Relaxed structures: Fm-3m BaF2(110) on F-43m LuNiSb(110)

1 cell of BaF2(110) on 1 of LuNiSb(110), with [1-10] along [1-10]; the film is strained by +0.7% and +0.7% in the plane and −0.5% along its normal. The learned potential PET-MAD placed the film on the substrate, for up to three pairs of terminations. DFT then relaxed up to 6 Å on each side of the interface, with the rest of the substrate held and the rest of the film rigid, and the same atoms of each slab alone.

The interface (9 Ba, 18 F, 11 Lu, 11 Ni and 11 Sb atoms), relaxed in r2SCAN+rVV10:
60
Lattice="4.3831 0 0 0 6.1986 0 0 0 56" pbc="T T F"
Lu 0 0.015 7.046
Sb 4.383 3.116 6.96
Ni 2.192 4.602 7.196
Sb 2.191 0.011 9.236
Ni 0 1.529 9.25
Lu 2.191 3.095 9.225
Sb 0 3.094 11.434
Ni 2.191 4.648 11.429
Lu 0 6.194 11.436
Sb 2.192 0 13.62
Ni 0 1.55 13.62
Lu 2.192 3.099 13.62
Lu 0 0 15.811
Sb 0 3.099 15.811
Ni 2.192 4.649 15.811
Sb 2.192 0 18.003
Ni 0 1.55 18.003
Lu 2.192 3.099 18.003
Lu 0 0 20.194
Sb 0 3.099 20.194
Ni 2.192 4.649 20.194
Sb 2.192 0 22.386
Ni 0 1.55 22.386
Lu 2.192 3.099 22.386
Sb 0.001 3.097 24.56
Ni 2.192 4.661 24.56
Lu 0.001 6.192 24.59
Ni 0.001 1.514 26.734
Lu 2.193 3.105 26.732
Sb 2.193 0.04 26.8
Ni 2.193 4.607 28.757
Sb 0.002 3.125 28.92
Lu 0.002 6.163 29.084
F 0.003 0.236 31.147
Ba 2.196 2.237 31.721
F 0.005 2.973 32.59
F 2.197 0.666 33.715
F 2.197 3.923 33.833
Ba 0.006 5.315 33.792
F 0.006 0.717 35.904
Ba 2.198 2.275 35.916
F 0.007 3.81 35.953
F 2.196 0.721 38.092
F 2.199 3.838 38.093
Ba 0.006 5.379 38.093
F 0.007 0.739 40.257
Ba 2.197 2.28 40.257
F 0.005 3.821 40.256
F 2.196 0.721 42.42
F 2.199 3.838 42.421
Ba 0.006 5.379 42.421
F 0.006 0.732 44.606
Ba 2.196 2.28 44.573
F 0.005 3.827 44.606
F 2.196 0.734 46.756
F 2.198 3.827 46.755
Ba 0.004 5.38 46.838
Ba 2.196 2.279 48.796
F 0.008 0.856 48.884
F 0.006 3.701 48.873

The strained slab of Fm-3m BaF2(110) alone (9 Ba and 18 F atoms), relaxed in r2SCAN+rVV10:
27
Lattice="4.3831 0 0 0 6.1986 0 0 0 30.72" pbc="T T F"
F 0.027 0.833 6.732
F 0.025 3.682 6.74
Ba 2.216 2.258 6.819
Ba 0.022 5.359 8.776
F 2.215 0.711 8.86
F 2.216 3.806 8.862
F 0.027 0.708 11.013
Ba 2.214 2.258 11.045
F 0.022 3.802 11.015
F 2.215 0.697 13.197
F 2.218 3.814 13.197
Ba 0.025 5.355 13.197
F 0.026 0.715 15.362
Ba 2.217 2.256 15.361
F 0.024 3.796 15.361
F 2.215 0.697 17.525
F 2.218 3.814 17.526
Ba 0.025 5.355 17.525
F 0.025 0.708 19.71
Ba 2.215 2.256 19.677
F 0.024 3.803 19.71
F 2.215 0.71 21.86
F 2.217 3.803 21.859
Ba 0.023 5.356 21.942
Ba 2.215 2.255 23.901
F 0.027 0.832 23.988
F 0.025 3.677 23.978
